Relaxed structures from a DFT study of atomic Cl adsorbed on hydroxylated bixbyite In2O3(111), with 3.4 bridging OH per nm²

They can include metastable forms and reference structures, such as a clean host or a free molecule. Learned potentials proposed many of the starting structures, and made any amorphous part.

A slab (ClH12In48O78, net moment 1 μB), relaxed in r2SCAN+rVV10 with the first 49 atoms held:
139
Lattice="14.3236 0 0 -7.1618 12.4046 0 0 0 28" pbc="T T F"
H 4.276 0.312 5.001
H 11.913 3.546 5
H 5.291 8.563 5
H 0.086 6.326 5.257
H -1.729 9.163 5.256
H 1.632 9.319 5.257
O 4.125 0.157 5.938
O 12.12 3.493 5.937
O 5.232 8.755 5.94
O -0.043 6.332 6.211
O 1.694 9.202 6.211
O -1.659 9.272 6.21
O 3.449 5.996 6.622
O -3.696 6.417 6.621
O 0.241 12.394 6.621
O 8.838 3.029 6.812
O 5.363 3.233 6.812
O 7.277 6.14 6.812
O 10.528 0.131 6.859
O 2.008 3.218 6.858
O 8.942 9.053 6.859
In -1.904 5.331 7.169
In 3.492 8.091 7.17
In -1.595 11.385 7.169
In 3.666 1.933 7.328
In 7.031 1.986 7.265
In 10.812 2.209 7.328
In 9.084 5.096 7.264
In 5.364 5.319 7.264
In 7 8.26 7.328
In -0.003 8.269 7.389
In 1.7 5.216 7.525
In -3.497 8.32 7.525
In 1.79 11.269 7.525
In 0.347 2.245 7.673
In -5.394 10.978 7.673
In 5.04 11.583 7.672
O 1.87 0.644 7.817
O 12.826 1.298 7.816
O 6.782 10.46 7.818
O -0.257 4.351 8.133
O 3.517 10.007 8.134
O -3.268 10.448 8.133
O 5.279 0.783 8.196
O 11.002 4.181 8.196
O 5.197 7.437 8.195
O -1.653 7.294 8.305
O 1.667 7.327 8.305
O -0.021 10.185 8.306
O 7.314 2.255 9.316
O 5.457 4.939 9.316
O 8.711 5.205 9.317
O 10.552 1.845 9.525
O 3.479 2.34 9.524
O 7.446 8.217 9.524
O 1.944 4.88 9.687
O -3.911 8.276 9.688
O 1.959 11.65 9.686
O 0.293 2.031 9.853
O -5.553 11.131 9.853
O 5.252 11.645 9.852
In 2.051 0.867 10.174
In 5.409 1.294 10.203
In 12.543 1.345 10.173
In 10.492 4.035 10.202
In 5.575 7.069 10.201
In 6.884 10.192 10.171
In -0.003 4.163 10.336
In -3.558 10.325 10.333
In 3.554 10.322 10.333
In 7.159 4.132 10.358
In 8.899 6.981 10.449
In 8.754 1.2 10.453
In 3.823 4.219 10.453
In 1.793 6.923 10.457
In -2.064 7.391 10.46
In 0.268 10.495 10.458
O -0.308 6.252 10.795
O 1.898 9.015 10.791
O -1.598 9.541 10.791
O -1.94 3.39 10.947
O 5.195 9.034 10.941
O -3.263 12.387 10.945
O 6.886 0.1 11.119
O 10.783 5.916 11.126
O 3.805 6.386 11.118
O 5.595 3.053 11.368
O 8.876 3.319 11.369
O 7.009 6.029 11.366
O 12.652 0.946 12.316
O 1.652 0.97 12.317
O 7.175 10.482 12.318
O 9.146 0.856 12.46
O 0.257 3.967 12.514
O 3.329 4.05 12.46
O 9.004 7.489 12.461
O -3.858 10.195 12.511
O 3.593 10.644 12.511
O 1.566 6.906 12.67
O -1.968 7.595 12.676
O 0.396 10.305 12.673
In -0.335 6.134 13.047
In 2.016 9.047 13.043
In -1.682 9.627 13.041
In -1.68 3.078 13.107
In 5.33 9.411 13.097
In -3.655 12.319 13.104
In 14.321 -0.001 13.217
In 7.329 0.012 13.325
In 3.507 6.044 13.322
In 10.647 6.337 13.335
In 8.958 2.949 13.443
In 5.237 3.161 13.443
In 7.282 6.264 13.441
In 10.843 0.16 13.462
In 1.878 2.93 13.464
In 8.763 9.314 13.46
O -2.002 5.073 13.778
O 3.77 8.129 13.772
O -1.768 11.598 13.775
O 7.051 2.124 13.878
O 8.957 5.04 13.88
O 5.475 5.227 13.878
O 3.68 1.83 14.017
O 10.893 2.272 14.015
O 6.91 8.286 13.997
O 0.035 1.935 14.413
O -5.507 11.397 14.414
O 5.464 11.463 14.41
O 2.218 4.771 14.675
O -4.157 8.087 14.678
O 1.919 11.94 14.676
Cl 0.002 8.259 14.941
H -0.095 1.945 15.367
H 5.52 11.346 15.365
H -5.432 11.506 15.368
H 2.179 4.879 15.629
H -4.015 8.09 15.628
H 1.848 11.858 15.63

A slab (ClH12In48O78, net moment 1 μB), relaxed in r2SCAN+rVV10 with the first 49 atoms held:
139
Lattice="14.3236 0 0 -7.1618 12.4046 0 0 0 28" pbc="T T F"
H 4.276 0.312 5.001
H 11.913 3.546 5
H 5.291 8.563 5
H 0.086 6.326 5.257
H -1.729 9.163 5.256
H 1.632 9.319 5.257
O 4.125 0.157 5.938
O 12.12 3.493 5.937
O 5.232 8.755 5.94
O -0.043 6.332 6.211
O 1.694 9.202 6.211
O -1.659 9.272 6.21
O 3.449 5.996 6.622
O -3.696 6.417 6.621
O 0.241 12.394 6.621
O 8.838 3.029 6.812
O 5.363 3.233 6.812
O 7.277 6.14 6.812
O 10.528 0.131 6.859
O 2.008 3.218 6.858
O 8.942 9.053 6.859
In -1.904 5.331 7.169
In 3.492 8.091 7.17
In -1.595 11.385 7.169
In 3.666 1.933 7.328
In 7.031 1.986 7.265
In 10.812 2.209 7.328
In 9.084 5.096 7.264
In 5.364 5.319 7.264
In 7 8.26 7.328
In -0.003 8.269 7.389
In 1.7 5.216 7.525
In -3.497 8.32 7.525
In 1.79 11.269 7.525
In 0.347 2.245 7.673
In -5.394 10.978 7.673
In 5.04 11.583 7.672
O 1.87 0.644 7.817
O 12.826 1.298 7.816
O 6.782 10.46 7.818
O -0.257 4.351 8.133
O 3.517 10.007 8.134
O -3.268 10.448 8.133
O 5.279 0.783 8.196
O 11.002 4.181 8.196
O 5.197 7.437 8.195
O -1.653 7.294 8.305
O 1.667 7.327 8.305
O -0.021 10.185 8.306
O 7.317 2.241 9.325
O 5.449 4.947 9.326
O 8.723 5.22 9.33
O 10.552 1.844 9.526
O 3.481 2.343 9.522
O 7.444 8.212 9.533
O 1.943 4.883 9.689
O -3.91 8.277 9.694
O 1.955 11.648 9.685
O 0.289 2.022 9.844
O -5.561 11.138 9.849
O 5.266 11.645 9.849
In 2.058 0.874 10.166
In 5.416 1.279 10.207
In 12.536 1.345 10.17
In 10.502 4.055 10.209
In 5.562 7.073 10.206
In 6.892 10.181 10.173
In 0.001 4.136 10.312
In 7.163 4.128 10.35
In -3.578 10.332 10.313
In 3.567 10.341 10.302
In 8.762 1.198 10.464
In 3.82 4.216 10.46
In 1.785 6.926 10.453
In 8.901 6.994 10.482
In -2.057 7.393 10.457
In 0.265 10.489 10.454
O -0.294 6.248 10.772
O 1.889 9.026 10.769
O -1.602 9.528 10.77
O 5.187 9.045 10.944
O -3.263 12.382 10.947
O -1.936 3.389 10.951
O 6.88 0.049 11.133
O 10.827 5.942 11.148
O 3.766 6.426 11.13
O 5.601 3.041 11.369
O 8.886 3.331 11.376
O 6.994 6.02 11.37
O 12.656 0.932 12.309
O 1.651 0.987 12.295
O 7.195 10.444 12.332
O 9.137 0.846 12.467
O 0.271 3.943 12.486
O 3.33 4.076 12.46
O 8.98 7.481 12.507
O -3.866 10.183 12.48
O 3.579 10.682 12.472
O 1.493 6.98 12.8
O -1.856 7.619 12.798
O 0.364 10.204 12.802
In 2.098 9.088 12.949
In -0.34 6.026 12.954
In -1.766 9.686 12.954
In -1.681 3.046 13.114
In 5.317 9.473 13.086
In -3.667 12.345 13.115
In -7.149 12.395 13.202
In 7.33 0.001 13.329
In 3.503 6.057 13.323
In -3.656 6.351 13.341
In 8.977 2.923 13.446
In 5.233 3.149 13.444
In 7.31 6.17 13.436
In 10.84 0.176 13.479
In 1.897 2.931 13.46
In 8.794 9.317 13.528
O -1.996 5.051 13.773
O 3.789 8.155 13.755
O -1.78 11.613 13.771
O 7.056 2.118 13.884
O 8.998 5.015 13.902
O 5.475 5.216 13.892
O 6.868 8.221 13.933
O 3.678 1.841 14.036
O 10.907 2.259 14.044
O -5.429 11.464 14.348
O 0.035 1.934 14.394
O 5.467 11.439 14.369
O 2.184 4.791 14.686
O -4.057 8.132 14.692
O 1.928 11.901 14.692
H -0.094 1.921 15.349
H 5.642 11.184 15.286
H -5.457 11.455 15.312
H 2.346 4.77 15.633
H -4.269 8.004 15.622
H 1.872 12.019 15.644
Cl 7.304 9.291 16.041
